Relaxed surfaces of Zn2S10SrY11 (P21/m)

Miller indices refer to the conventional cell with roughly a = 6.9 Å, b = 11.9 Å, c = 13.8 Å, beta = 109.5°. A slab's termination, or an adsorbate's site, needn't be the most stable one. Unless it was free, the lattice is the bulk crystal's, which may come from another functional.

A (10-2) slab (40 S, 4 Sr, 44 Y and 8 Zn atoms), relaxed in r2SCAN:
96
Lattice="11.9567 0 0 0 15.9002 0 0 0 24.0638" pbc="T T F"
S 2.989 3.006 7.597
Zn 2.989 6.931 7.726
S 6.896 10.862 7.728
S 11.039 10.862 7.728
Sr 8.968 12.921 7.713
Zn 2.989 14.927 7.678
S 6.912 14.964 7.709
S 11.023 14.964 7.709
S 6.984 3.029 7.751
S 10.951 3.029 7.751
S 7.01 6.918 7.775
S 10.925 6.918 7.775
S 2.989 10.892 7.782
Y 0.996 1.031 7.943
Y 4.983 1.031 7.943
Y 8.968 1.017 7.948
Y 1.034 12.914 7.937
Y 4.944 12.914 7.937
Y 0.977 4.981 7.968
Y 5.001 4.981 7.968
Y 0.998 8.906 7.986
Y 4.98 8.906 7.986
Y 8.968 8.89 7.986
Y 8.968 4.978 8.107
Sr 2.989 3.007 10.547
Y 2.989 14.903 10.536
S 0.951 0.949 10.624
S 5.027 0.949 10.624
Zn 8.968 0.992 10.596
Y 2.989 6.957 10.589
Y 2.989 10.916 10.603
Y 6.978 10.907 10.639
Y 10.957 10.907 10.639
S 0.96 12.903 10.604
S 5.019 12.903 10.604
Y 6.996 14.9 10.599
Y 10.939 14.9 10.599
Y 6.988 2.971 10.655
Y 10.947 2.971 10.655
S 0.895 5.033 10.663
S 5.084 5.033 10.663
Y 7.011 6.998 10.677
Y 10.924 6.998 10.677
S 1.007 8.942 10.662
S 4.972 8.942 10.662
Zn 8.968 8.966 10.674
S 8.968 12.898 10.655
S 8.968 4.975 10.763
S 2.989 14.912 13.301
Y 1.01 1.015 13.409
Y 4.968 1.015 13.409
S 6.929 3.037 13.44
S 11.006 3.037 13.44
S 2.989 6.988 13.409
Y 1 8.98 13.425
Y 4.979 8.98 13.425
Zn 2.989 10.921 13.39
S 6.985 10.945 13.402
S 10.95 10.945 13.402
Y 1.032 12.888 13.387
Y 4.946 12.888 13.387
S 6.873 14.853 13.4
S 11.062 14.853 13.4
Sr 8.968 0.98 13.517
Zn 2.989 2.994 13.468
Y 1.018 4.987 13.465
Y 4.96 4.987 13.465
Y 8.968 4.983 13.528
S 6.938 6.984 13.46
S 10.997 6.984 13.46
Y 8.968 8.97 13.46
Y 8.968 12.929 13.475
Y 2.989 14.908 15.957
Y 2.989 2.969 16.116
Y 6.974 2.955 16.121
Y 10.961 2.955 16.121
Y 7.012 6.973 16.127
Y 10.923 6.973 16.127
Y 2.989 10.997 16.078
Y 6.977 10.98 16.078
Y 10.958 10.98 16.078
Y 6.956 14.906 16.095
Y 10.979 14.906 16.095
S 1.006 0.957 16.312
S 4.972 0.957 16.312
S 0.918 9.025 16.335
S 5.061 9.025 16.335
S 8.968 8.994 16.282
S 1.032 12.969 16.289
S 4.946 12.969 16.289
Zn 8.968 12.955 16.337
S 0.933 4.922 16.354
S 5.045 4.922 16.354
Zn 8.968 4.96 16.386
Sr 2.989 6.965 16.351
S 8.968 0.98 16.467

A (10-2) slab with S10SrY11 beyond the crystal's formula (80 S, 8 Sr, 88 Y and 14 Zn atoms), relaxed in r2SCAN:
190
Lattice="15.9002 0 0 0 23.9135 0 0 0 24.0638" pbc="T T F"
S 3.004 8.959 7.596
S 10.862 0.917 7.732
Sr 12.926 2.984 7.732
S 10.861 5.054 7.725
Zn 6.924 8.959 7.724
Zn 14.928 8.951 7.677
S 10.862 12.87 7.729
S 14.965 12.89 7.716
Sr 12.922 14.951 7.724
S 10.864 17.029 7.736
S 14.968 17.015 7.721
Zn 6.922 20.932 7.724
Zn 14.94 20.942 7.686
S 2.994 1.023 7.806
S 6.908 1.025 7.767
S 14.997 0.973 7.802
S 2.991 4.938 7.808
S 6.907 4.942 7.769
S 14.995 4.993 7.8
S 10.893 8.958 7.782
S 3.026 12.966 7.755
S 6.915 12.99 7.777
S 3.026 16.941 7.756
S 6.913 16.913 7.775
S 3.006 20.931 7.752
S 10.896 20.933 7.781
Y 12.917 10.914 7.947
Y 1.03 10.953 7.947
Y 12.92 18.983 7.948
Y 8.876 2.982 7.982
Y 4.96 6.937 7.975
Y 1.035 6.952 7.966
Y 8.9 6.966 7.988
Y 12.916 7 7.959
Y 8.904 10.949 7.991
Y 4.974 10.976 7.966
Y 1.016 14.956 7.953
Y 8.885 14.952 7.987
Y 1.04 18.945 7.983
Y 4.969 18.925 8
Y 8.902 18.947 7.991
Y 1.044 22.939 8.004
Y 4.956 22.947 8.008
Y 8.9 22.919 7.987
Y 12.918 22.887 7.959
Y 4.955 2.98 8.129
Y 4.979 14.955 8.105
Y 1.031 2.975 8.323
Y 14.912 8.946 10.542
Sr 2.998 8.959 10.545
Y 14.904 20.946 10.546
Y 3.014 0.975 10.642
Y 10.916 1.002 10.638
Y 14.868 0.964 10.617
Y 3.017 4.994 10.641
Y 10.912 4.972 10.639
Y 14.856 5.012 10.612
S 0.962 6.902 10.637
S 12.893 6.934 10.619
Y 6.944 8.954 10.586
Y 10.931 8.952 10.604
S 0.949 11.004 10.626
S 12.904 10.995 10.61
Y 10.905 12.962 10.639
Y 14.903 12.97 10.604
Zn 0.992 14.951 10.599
Y 10.906 16.935 10.639
Y 14.902 16.928 10.61
S 12.901 18.898 10.613
Y 6.959 20.939 10.591
Y 10.931 20.941 10.6
S 12.894 22.96 10.621
Y 6.981 1.026 10.669
Zn 8.963 2.985 10.673
S 12.923 2.987 10.66
Y 6.984 4.938 10.667
S 5.034 6.874 10.667
S 8.939 6.977 10.662
S 8.941 10.942 10.663
S 5.029 11.059 10.659
Y 2.969 12.965 10.654
Y 6.994 12.989 10.673
Zn 8.964 14.948 10.672
S 12.9 14.948 10.661
Y 2.973 16.931 10.659
Y 6.993 16.913 10.674
S 0.96 18.905 10.663
S 5.022 18.855 10.69
S 8.947 18.951 10.663
S 8.946 22.915 10.663
S 0.971 22.964 10.678
S 5.024 22.996 10.695
S 4.968 2.986 10.779
S 4.976 14.948 10.759
Sr 3.001 20.933 10.764
Sr 0.985 2.98 13.3
S 14.91 8.966 13.305
S 14.919 20.927 13.285
S 3.016 0.95 13.386
S 14.863 0.917 13.369
S 6.992 0.954 13.443
S 10.941 0.999 13.401
S 3.026 5.009 13.401
S 10.939 4.963 13.401
S 14.864 5.058 13.373
Y 1.013 6.983 13.405
Y 8.981 6.978 13.425
Y 12.894 7 13.39
S 6.986 8.965 13.403
Zn 10.923 8.965 13.392
Y 1.017 10.949 13.409
Y 12.893 10.925 13.391
Y 8.981 10.951 13.424
S 3.037 12.909 13.438
S 14.857 12.855 13.405
S 10.945 12.971 13.401
S 10.947 16.936 13.402
S 3.025 17.011 13.427
S 6.994 16.979 13.444
S 14.852 17.039 13.397
Y 0.97 18.92 13.423
Y 8.974 18.941 13.425
Y 12.902 18.976 13.397
S 6.963 20.926 13.403
Zn 10.923 20.928 13.391
Y 0.972 22.939 13.422
Y 5.018 22.95 13.447
Y 8.971 22.912 13.426
Y 12.905 22.887 13.395
Y 4.983 2.967 13.518
Y 8.955 2.973 13.463
Y 12.927 2.974 13.473
S 6.985 5.016 13.451
Y 4.984 6.985 13.454
Zn 2.994 8.963 13.465
Y 4.984 10.943 13.46
S 6.983 12.919 13.454
Sr 0.988 14.954 13.519
Y 4.975 14.968 13.522
Y 8.956 14.961 13.46
Y 12.943 14.96 13.478
Y 5.031 18.901 13.452
Y 2.955 20.938 15.741
Y 14.932 20.934 15.935
Y 14.907 8.959 15.959
Y 2.942 0.975 16.06
Y 6.968 1.026 16.105
Y 10.987 0.994 16.076
Y 14.931 0.967 16.056
Y 6.966 4.931 16.116
Y 2.946 4.968 16.081
Y 10.985 4.966 16.073
Y 14.917 4.989 16.063
Y 2.97 8.958 16.111
Y 11.001 8.961 16.077
Y 14.912 12.937 16.098
Y 2.956 12.961 16.117
Y 6.97 12.999 16.117
Y 10.982 12.964 16.073
Y 6.97 16.914 16.105
Y 10.986 16.947 16.076
Y 2.952 16.962 16.098
Y 14.927 16.977 16.088
Y 11.01 20.931 16.082
S 0.98 2.982 16.312
S 8.99 2.98 16.282
Zn 12.965 2.982 16.34
S 4.918 6.898 16.343
S 9.023 6.885 16.328
S 0.96 6.973 16.307
S 12.973 7 16.288
Sr 6.964 8.962 16.34
S 0.961 10.947 16.309
S 12.971 10.924 16.287
S 4.922 11.024 16.348
S 9.024 11.043 16.334
S 8.993 14.955 16.282
Zn 12.962 14.954 16.339
S 4.891 18.92 16.264
S 9.025 18.859 16.339
S 0.996 18.975 16.256
S 12.979 18.972 16.295
Sr 6.961 20.929 16.332
S 0.992 22.891 16.258
S 4.889 22.941 16.262
S 12.979 22.888 16.297
S 9.024 22.996 16.332
Zn 4.946 2.972 16.377
Zn 4.958 14.962 16.387
S 0.982 14.954 16.468

A (10-2) slab with S10SrY11 beyond the crystal's formula (80 S, 8 Sr, 88 Y and 14 Zn atoms), relaxed in r2SCAN:
190
Lattice="15.9002 0 0 0 23.9135 0 0 0 24.0638" pbc="T T F"
S 3.105 8.964 7.616
S 3.007 20.929 7.591
S 10.86 0.934 7.732
S 14.967 0.955 7.716
Sr 12.914 3.015 7.728
S 10.837 5.096 7.746
S 14.968 5.058 7.721
Zn 14.936 8.961 7.663
S 10.836 12.831 7.712
S 14.968 12.871 7.686
Sr 12.914 14.92 7.686
S 3.038 16.912 7.736
S 10.859 17.008 7.694
S 14.967 16.987 7.68
Zn 6.933 20.929 7.715
Zn 14.93 20.93 7.67
S 3.037 1.027 7.761
S 6.92 1.05 7.772
S 3.055 5.009 7.781
S 6.927 5.022 7.77
S 10.813 8.963 7.776
S 3.056 12.924 7.759
S 6.927 12.911 7.75
S 6.919 16.888 7.752
S 10.896 20.93 7.774
Y 12.908 10.907 7.934
Y 1.042 10.957 7.949
Y 1.03 14.919 7.928
Y 1.027 18.925 7.918
Y 12.916 18.968 7.91
Y 1.031 22.929 7.934
Y 12.918 22.891 7.931
Y 1.028 3.017 7.962
Y 8.886 3.013 7.996
Y 1.046 6.972 7.966
Y 12.908 7.018 7.955
Y 8.887 14.922 7.968
Y 4.989 18.902 7.954
Y 8.908 18.927 7.971
Y 8.907 22.927 7.982
Y 4.987 22.95 7.965
Y 4.992 3.024 8.125
Y 4.984 6.958 8.066
Y 8.901 6.975 8.084
Y 4.984 10.975 8.052
Y 8.9 10.955 8.069
Y 4.993 14.911 8.104
Y 14.898 8.972 10.528
Sr 3.005 20.919 10.536
Y 14.903 20.919 10.52
Y 10.901 1.012 10.64
Y 14.906 1.033 10.602
Zn 0.999 3 10.61
Y 14.901 4.975 10.609
S 0.946 6.936 10.649
S 12.903 6.944 10.626
Sr 2.99 8.972 10.571
Y 10.917 8.968 10.608
S 0.946 11.006 10.628
S 12.901 10.994 10.602
Y 2.994 12.943 10.649
Y 10.898 12.941 10.62
Y 14.897 12.965 10.577
Zn 1 14.934 10.575
S 12.894 14.935 10.602
Y 2.979 16.913 10.635
Y 10.905 16.921 10.606
Y 14.902 16.899 10.568
S 5.036 18.825 10.648
S 0.951 18.875 10.596
S 8.941 18.934 10.644
S 12.903 18.886 10.576
Y 6.962 20.922 10.579
Y 10.916 20.921 10.593
S 0.951 22.967 10.616
S 12.903 22.959 10.6
Y 2.978 1.021 10.661
Y 6.994 1.047 10.679
Zn 8.96 3.003 10.685
S 12.897 2.999 10.667
Y 2.993 4.994 10.673
Y 6.989 4.973 10.696
Y 10.895 4.998 10.653
S 5.039 6.91 10.723
S 8.94 7.001 10.723
Y 6.964 8.968 10.669
S 8.939 10.936 10.706
S 5.04 11.03 10.707
Y 6.991 12.96 10.673
Zn 8.96 14.932 10.656
Y 6.996 16.891 10.655
S 8.941 22.912 10.659
S 5.036 23.019 10.661
S 4.975 2.998 10.783
S 4.979 14.938 10.765
S 14.907 8.976 13.299
S 10.947 16.913 13.341
S 14.847 17.004 13.341
S 14.911 20.916 13.281
S 3.036 0.947 13.448
S 14.851 0.894 13.403
S 10.945 1.002 13.405
S 10.946 4.98 13.42
S 14.85 5.089 13.416
Y 1.007 7 13.429
Y 12.891 7.022 13.409
Zn 10.926 8.982 13.408
Y 0.992 10.97 13.415
Y 8.988 10.972 13.443
Y 12.895 10.953 13.39
S 3.041 12.908 13.436
S 14.846 12.883 13.356
S 10.947 12.978 13.358
Y 12.922 14.946 13.394
S 3.04 16.978 13.415
S 6.984 16.97 13.438
Y 0.993 18.92 13.391
Y 8.992 18.915 13.411
Y 12.897 18.94 13.368
S 6.99 20.915 13.397
Zn 10.926 20.91 13.379
Y 1.008 22.892 13.403
Y 8.986 22.901 13.423
Y 12.892 22.867 13.385
S 6.983 0.954 13.464
Sr 0.981 2.994 13.528
Y 4.984 2.994 13.544
Y 8.97 2.992 13.471
Y 12.924 2.992 13.485
S 3.035 5.038 13.468
S 6.984 5.027 13.488
Y 4.985 7.014 13.496
Y 8.982 6.992 13.457
Zn 2.986 8.979 13.489
S 6.992 8.979 13.462
Y 4.99 10.949 13.486
S 6.986 12.919 13.462
Sr 0.996 14.942 13.493
Y 4.988 14.942 13.536
Y 8.97 14.945 13.456
Y 4.985 18.938 13.455
Zn 2.987 20.913 13.454
Y 4.981 22.88 13.462
Y 14.895 20.889 15.938
Y 14.893 9.003 15.96
Y 14.902 12.939 16.012
Y 10.987 12.959 15.995
Y 10.985 16.938 15.98
Y 14.902 16.955 15.998
Y 2.956 0.984 16.129
Y 6.968 1.023 16.133
Y 10.98 0.986 16.082
Y 14.9 0.963 16.099
Y 2.959 4.989 16.146
Y 10.978 4.987 16.093
Y 14.898 5.011 16.11
Y 2.957 8.995 16.136
Y 11 8.991 16.096
Y 2.944 12.956 16.115
Y 6.978 13.007 16.13
Y 2.94 16.941 16.098
Y 6.978 16.896 16.109
Y 2.958 20.896 16.102
Y 11 20.901 16.067
Y 6.97 4.946 16.154
S 8.99 2.983 16.29
Zn 12.953 2.985 16.349
S 0.948 7.002 16.327
S 12.967 7.025 16.312
S 0.93 10.99 16.305
S 12.96 11.003 16.314
S 9.074 14.951 16.288
S 9.049 18.817 16.318
S 0.931 18.905 16.283
S 4.919 18.856 16.343
S 12.959 18.891 16.294
Sr 6.972 20.898 16.336
S 0.949 22.886 16.303
S 12.967 22.863 16.291
S 4.92 22.958 16.348
S 9.026 22.98 16.332
Zn 4.957 2.983 16.393
S 4.919 6.926 16.383
S 9.027 6.905 16.37
Sr 6.972 8.993 16.378
S 4.918 11.043 16.378
S 9.051 11.082 16.352
S 0.881 14.95 16.447
Zn 4.95 14.952 16.401
S 0.979 2.985 16.473

A (10-2) slab with Sr2 beyond the crystal's formula (80 S, 10 Sr, 88 Y and 16 Zn atoms), relaxed in r2SCAN:
194
Lattice="15.9002 0 0 0 23.9135 0 0 0 29.548" pbc="T T F"
Sr 2.965 20.937 7.499
S 6.994 8.966 10.341
Zn 3.017 20.925 10.349
Zn 3.012 8.967 10.423
S 7.017 20.926 10.37
S 14.841 0.926 10.461
S 3.054 0.961 10.482
S 7.019 1.015 10.485
S 10.904 1.038 10.525
Sr 1.001 2.999 10.458
S 3.05 5.048 10.457
S 7.014 4.978 10.505
S 10.903 4.95 10.529
S 14.846 5.065 10.468
Zn 10.917 8.968 10.469
S 14.875 8.967 10.528
S 3.049 12.886 10.452
S 14.847 12.869 10.467
S 7.015 12.957 10.494
S 10.902 12.986 10.518
Sr 1.002 14.936 10.454
S 7.02 16.92 10.472
S 10.903 16.897 10.514
S 3.052 16.976 10.476
S 14.842 17.01 10.459
Zn 10.92 20.924 10.466
Y 5.029 18.926 10.649
Y 0.984 18.967 10.642
S 14.856 20.924 10.558
Y 0.983 22.883 10.643
Y 5.008 3.004 10.696
Y 12.873 2.994 10.727
Y 0.995 7.015 10.683
Y 5.019 6.977 10.694
Y 8.968 6.956 10.714
Y 12.89 6.976 10.736
Y 0.997 10.919 10.681
Y 5.019 10.956 10.686
Y 8.967 10.978 10.711
Y 12.891 10.957 10.731
Y 5.006 14.931 10.69
Y 12.873 14.941 10.726
Y 8.976 18.908 10.713
Y 12.88 18.927 10.731
Y 5.03 22.924 10.655
Y 8.977 22.941 10.716
Y 12.879 22.922 10.736
Y 8.964 14.943 10.847
Y 8.964 2.992 10.868
Y 2.988 1.021 13.342
Zn 4.98 2.99 13.341
Y 2.986 4.967 13.347
Y 2.992 8.966 13.281
Sr 6.994 8.967 13.291
Y 10.943 8.967 13.337
Y 14.901 8.965 13.349
S 0.987 10.994 13.348
Y 2.986 12.969 13.343
Zn 4.979 14.945 13.337
Y 2.987 16.914 13.338
S 0.995 18.904 13.321
S 4.927 18.895 13.34
Y 2.988 20.925 13.29
Sr 6.997 20.925 13.295
Y 10.947 20.924 13.33
S 0.995 22.946 13.323
S 4.928 22.955 13.345
Y 6.958 1.012 13.403
Y 10.985 1.035 13.431
Y 14.896 0.995 13.379
S 0.986 2.99 13.396
Zn 12.957 2.989 13.413
Y 10.987 4.941 13.433
Y 6.96 4.968 13.413
Y 14.894 4.98 13.382
S 0.988 6.939 13.35
S 4.939 6.929 13.373
S 9.023 6.871 13.407
S 12.926 6.984 13.409
S 12.927 10.949 13.406
S 4.937 11.004 13.367
S 9.022 11.062 13.406
Y 6.958 12.965 13.396
Y 10.986 12.992 13.419
Y 14.894 12.956 13.379
S 0.985 14.945 13.393
Zn 12.955 14.946 13.413
Y 6.956 16.926 13.386
Y 10.983 16.903 13.417
Y 14.896 16.941 13.376
S 9.02 18.83 13.404
S 12.927 18.94 13.405
Y 14.892 20.927 13.352
S 12.925 22.911 13.408
S 9.021 23.02 13.405
S 8.962 2.99 13.516
S 8.96 14.944 13.503
S 2.998 8.969 16.045
S 2.996 20.923 16.032
S 2.938 0.893 16.143
S 14.933 1.003 16.14
S 14.932 4.974 16.143
S 2.939 5.083 16.144
Y 0.975 7.011 16.132
Zn 14.904 8.967 16.135
Y 0.972 10.922 16.129
S 2.937 12.852 16.142
S 14.932 12.964 16.142
S 14.933 16.929 16.139
S 2.936 17.042 16.141
Y 4.998 18.946 16.135
Y 0.971 18.973 16.115
Zn 14.902 20.925 16.135
Y 0.974 22.878 16.117
Y 5.001 22.902 16.145
S 7.03 0.959 16.203
S 10.963 0.967 16.225
Y 1.011 2.989 16.218
Y 12.966 2.987 16.196
S 7.031 5.018 16.208
S 10.964 5.009 16.227
Y 5.003 6.987 16.162
Y 8.971 7 16.21
Y 12.963 6.973 16.172
Zn 6.979 8.969 16.211
S 10.974 8.969 16.155
Y 5.001 10.949 16.152
Y 8.973 10.944 16.205
Y 12.965 10.958 16.169
S 7.021 12.91 16.181
S 10.971 12.919 16.2
Y 1.015 14.946 16.211
Y 12.957 14.949 16.199
S 7.02 16.984 16.175
S 10.971 16.975 16.198
Y 8.972 18.947 16.201
Y 12.964 18.934 16.166
Zn 6.978 20.923 16.207
S 10.972 20.923 16.152
Y 8.971 22.893 16.206
Y 12.962 22.919 16.169
Sr 4.961 2.989 16.253
Y 8.97 2.988 16.258
Sr 4.964 14.947 16.257
Y 8.967 14.947 16.267
Y 2.995 8.97 18.702
Y 2.994 20.921 18.681
Y 2.982 0.972 18.832
Y 14.98 0.991 18.812
Y 2.982 5.005 18.835
Y 14.979 4.986 18.817
Y 14.985 8.972 18.822
Y 2.991 12.936 18.837
Y 14.968 12.956 18.818
Y 14.969 16.937 18.812
Y 2.991 16.958 18.834
Y 14.986 20.92 18.821
Y 6.928 0.99 18.893
Y 10.976 1.03 18.905
Y 10.974 4.947 18.906
Y 6.929 4.987 18.899
Y 6.953 8.982 18.858
Y 6.94 12.958 18.862
Y 10.962 12.995 18.867
Y 6.939 16.936 18.854
Y 10.964 16.899 18.865
Y 6.95 20.91 18.852
S 13.003 2.989 18.99
S 1.055 7.017 19.034
S 1.056 10.928 19.031
S 12.984 14.946 19.02
S 4.944 18.935 19.043
S 1.056 18.963 19.02
S 1.055 22.876 19.023
Zn 1.038 2.989 19.082
S 8.906 6.938 19.072
S 13.017 6.904 19.089
S 4.939 6.993 19.076
Sr 10.956 8.977 19.094
S 4.944 10.957 19.054
S 8.909 11.028 19.096
S 13.012 11.044 19.082
Zn 1.042 14.946 19.079
Zn 8.947 14.947 19.125
S 13.013 18.849 19.08
S 8.908 18.865 19.091
Sr 10.957 20.914 19.09
S 4.939 22.899 19.063
S 8.905 22.952 19.066
S 13.018 22.987 19.087
S 4.941 2.988 19.178
Zn 8.941 2.989 19.199
S 4.964 14.948 19.207
Sr 8.994 2.976 22.049

A (10-2) slab with S10SrY11 beyond the crystal's formula (40 S, 4 Sr, 44 Y and 6 Zn atoms), relaxed in r2SCAN:
94
Lattice="11.9567 0 0 0 15.9002 0 0 0 24.0638" pbc="T T F"
S 2.989 3.006 7.747
Zn 2.989 6.915 7.724
S 6.892 10.864 7.732
S 11.044 10.864 7.732
Sr 8.968 12.928 7.737
Zn 2.989 14.941 7.684
S 7.006 2.99 7.81
S 10.93 2.99 7.81
S 7.006 6.906 7.768
S 10.929 6.906 7.768
S 2.989 10.897 7.782
S 6.95 14.999 7.807
S 10.985 14.999 7.807
Y 0.986 1.044 8.003
Y 4.993 1.044 8.003
Y 0.968 4.95 8.007
Y 5.011 4.95 8.007
Y 1.002 8.897 7.993
Y 4.976 8.897 7.993
Y 8.968 8.874 7.982
Y 1.035 12.921 7.967
Y 4.943 12.921 7.967
Y 8.968 4.956 8.127
Y 8.968 1.032 8.323
Y 2.989 14.913 10.549
Y 6.958 3.019 10.642
Y 10.977 3.019 10.642
Y 2.989 6.947 10.59
Y 2.989 10.942 10.601
Y 6.986 10.913 10.637
Y 10.949 10.913 10.637
S 0.959 12.894 10.626
S 5.02 12.894 10.626
Y 6.938 14.863 10.621
Y 10.997 14.863 10.621
S 0.943 0.971 10.676
S 5.035 0.971 10.676
S 0.921 5.021 10.693
S 5.057 5.021 10.693
Y 7.006 6.978 10.664
Y 10.929 6.978 10.664
S 1.007 8.944 10.665
S 4.972 8.944 10.665
Zn 8.968 8.961 10.672
S 8.968 12.923 10.663
Sr 2.989 2.993 10.758
S 8.968 4.972 10.776
Sr 8.968 0.994 13.305
S 2.989 14.915 13.288
Y 0.98 0.967 13.422
Y 4.999 0.967 13.422
S 6.921 3.015 13.388
S 11.014 3.015 13.388
Y 0.96 5.024 13.443
Y 5.018 5.024 13.443
S 2.989 6.964 13.4
S 6.937 6.992 13.438
S 10.998 6.992 13.438
Y 1.008 8.974 13.427
Y 4.971 8.974 13.427
Zn 2.989 10.925 13.392
S 6.985 10.942 13.399
S 10.95 10.942 13.399
Y 1.028 12.908 13.4
Y 4.951 12.908 13.4
S 6.899 14.866 13.371
S 11.036 14.866 13.371
Y 8.968 4.974 13.514
Y 8.968 8.945 13.463
Y 8.968 12.939 13.474
Y 2.989 2.954 15.74
Y 2.989 14.931 15.936
Y 6.964 2.942 16.061
Y 10.971 2.942 16.061
Y 7.014 6.965 16.097
Y 10.922 6.965 16.097
Y 2.989 11.013 16.082
Y 6.981 10.989 16.071
Y 10.955 10.989 16.071
Y 6.946 14.937 16.056
Y 10.989 14.937 16.056
S 1.027 0.997 16.254
S 4.951 0.997 16.254
S 8.968 0.98 16.316
S 0.972 4.887 16.257
S 5.007 4.887 16.257
Sr 2.989 6.958 16.327
S 0.913 9.022 16.332
S 5.065 9.022 16.332
S 8.968 8.99 16.282
S 1.027 12.981 16.295
S 4.951 12.981 16.295
Zn 8.968 12.971 16.34
Zn 8.968 4.946 16.38

A (10-2) slab with S10SrY11 beyond the crystal's formula (40 S, 4 Sr, 44 Y and 6 Zn atoms), relaxed in r2SCAN:
94
Lattice="11.9567 0 0 0 15.9002 0 0 0 23.9708" pbc="T T F"
Zn 8.968 5.003 7.61
S 0.869 12.809 7.647
S 5.109 12.809 7.647
Sr 2.989 14.875 7.589
S 0.923 1.096 7.662
S 5.055 1.096 7.662
S 1.028 4.945 7.7
S 4.95 4.945 7.7
S 8.968 8.94 7.713
S 1.009 8.957 7.709
S 4.97 8.957 7.709
S 8.968 0.916 7.786
Y 7.003 3.011 7.945
Y 10.932 3.011 7.945
Y 2.989 6.942 7.936
Y 6.937 6.953 7.943
Y 10.998 6.953 7.943
Y 2.989 3.014 7.954
Y 6.945 10.815 7.973
Y 10.991 10.815 7.973
Y 2.989 10.919 8.038
Y 6.897 14.975 8.002
Y 11.038 14.975 8.002
Y 8.968 4.961 10.53
Y 8.968 8.903 10.55
Sr 8.968 12.897 10.535
Zn 2.989 14.893 10.541
Y 1.006 0.989 10.584
Y 4.972 0.989 10.584
Y 8.968 1.003 10.619
S 2.989 3.003 10.571
S 6.935 2.982 10.62
S 11 2.982 10.62
Y 0.986 4.999 10.583
Y 4.992 4.999 10.583
Zn 2.989 6.924 10.629
S 6.982 6.962 10.607
S 10.953 6.962 10.607
Y 1.033 8.911 10.61
Y 4.945 8.911 10.61
S 6.891 10.856 10.609
S 11.044 10.856 10.609
Y 1.011 12.915 10.568
Y 4.968 12.915 10.568
S 6.947 14.954 10.628
S 10.988 14.954 10.628
S 2.989 10.916 10.691
S 0.969 0.946 13.343
S 5.009 0.946 13.343
S 8.968 4.984 13.28
Zn 8.968 8.977 13.342
Zn 8.968 1.007 13.429
Sr 2.989 3.004 13.436
Y 6.989 2.985 13.403
Y 10.946 2.985 13.403
S 0.913 5.044 13.362
S 5.065 5.044 13.362
Y 2.989 6.997 13.421
Y 7.012 6.989 13.36
Y 10.923 6.989 13.36
S 1.003 8.938 13.364
S 4.975 8.938 13.364
Y 2.989 10.939 13.441
Y 6.964 10.901 13.388
Y 10.971 10.901 13.388
S 0.957 12.918 13.351
S 5.021 12.918 13.351
S 8.968 12.897 13.399
Y 2.989 14.897 13.352
Y 6.985 14.911 13.387
Y 10.95 14.911 13.387
Y 8.968 4.981 15.933
Y 0.919 0.925 15.969
Y 5.059 0.925 15.969
Y 0.966 5.085 15.998
Y 5.012 5.085 15.998
Y 0.959 8.947 16.028
Y 5.019 8.947 16.028
Y 8.968 8.959 16.035
Y 1.024 12.889 16.026
Y 4.954 12.889 16.026
Y 8.968 12.887 16.017
S 2.989 14.984 16.184
S 6.848 3.092 16.324
S 11.088 3.092 16.324
S 6.987 6.943 16.262
S 10.948 6.943 16.262
S 2.989 6.961 16.257
S 7.007 10.955 16.271
S 10.928 10.955 16.271
S 6.902 14.804 16.309
S 11.034 14.804 16.309
Sr 8.968 1.025 16.382
Zn 2.989 10.897 16.361

A (10-2) slab with Sr2 beyond the crystal's formula (40 S, 6 Sr, 44 Y and 8 Zn atoms), relaxed in r2SCAN:
98
Lattice="11.9567 0 0 0 15.9002 0 0 0 29.548" pbc="T T F"
Sr 2.989 2.97 7.502
Zn 2.989 3.015 10.354
S 2.989 7.019 10.374
Sr 8.968 0.995 10.456
S 6.935 3.053 10.482
S 11 3.053 10.482
S 6.987 7.019 10.486
S 10.948 7.019 10.486
Zn 2.989 10.92 10.467
S 7.012 10.903 10.525
S 10.923 10.903 10.525
S 6.9 14.839 10.458
S 11.036 14.839 10.458
Y 1.035 0.979 10.645
Y 4.943 0.979 10.645
S 2.989 14.853 10.562
Y 0.995 5.031 10.656
Y 4.983 5.031 10.656
Y 8.968 5.012 10.694
Y 0.973 8.978 10.716
Y 5.005 8.978 10.716
Y 0.992 12.878 10.738
Y 4.986 12.878 10.738
Y 8.968 12.871 10.725
Y 8.968 8.965 10.865
S 0.969 0.994 13.324
S 5.009 0.994 13.324
Y 2.989 2.989 13.294
Y 6.993 2.987 13.344
Y 10.942 2.987 13.344
S 0.96 4.93 13.346
S 5.018 4.93 13.346
Zn 8.968 4.981 13.339
Sr 2.989 6.999 13.299
Y 2.989 10.947 13.336
S 8.968 0.986 13.392
Y 6.988 6.958 13.403
Y 10.947 6.958 13.403
S 0.893 9.023 13.405
S 5.086 9.023 13.405
Y 7.016 10.987 13.431
Y 10.919 10.987 13.431
S 1.004 12.925 13.41
S 4.975 12.925 13.41
Zn 8.968 12.959 13.41
Y 2.989 14.891 13.356
Y 6.973 14.898 13.377
Y 10.962 14.898 13.377
S 8.968 8.961 13.513
S 2.989 2.997 16.035
Y 1.038 0.972 16.117
Y 4.941 0.972 16.117
S 6.871 2.935 16.143
S 11.064 2.935 16.143
Y 1.009 5.001 16.145
Y 4.969 5.001 16.145
Zn 2.989 14.9 16.138
S 6.982 14.934 16.138
S 10.953 14.934 16.138
Y 8.968 1.011 16.212
Sr 8.968 4.959 16.249
Zn 2.989 6.977 16.209
S 6.939 7.028 16.202
S 10.996 7.028 16.202
Y 1.015 8.971 16.204
Y 4.963 8.971 16.204
S 2.989 10.972 16.156
S 6.948 10.965 16.224
S 10.987 10.965 16.224
Y 0.994 12.96 16.171
Y 4.984 12.96 16.171
Y 8.968 12.967 16.192
Y 8.968 8.969 16.254
Y 2.989 2.994 18.683
Y 6.952 2.981 18.832
Y 10.984 2.981 18.832
Y 2.989 14.988 18.823
Y 6.971 14.98 18.81
Y 10.965 14.98 18.81
Y 2.989 6.947 18.854
Y 6.974 6.928 18.892
Y 10.961 6.928 18.892
Y 7.013 10.979 18.903
Y 10.922 10.979 18.903
S 1.034 1.056 19.023
S 4.944 1.056 19.023
S 8.968 13.006 18.986
Zn 8.968 1.039 19.081
S 1.009 4.939 19.062
S 4.969 4.939 19.062
S 0.956 8.906 19.066
S 5.022 8.906 19.066
Sr 2.989 10.963 19.092
S 0.921 13.019 19.09
S 5.057 13.019 19.09
S 8.968 4.939 19.174
Zn 8.968 8.944 19.194
Sr 8.968 8.988 22.046
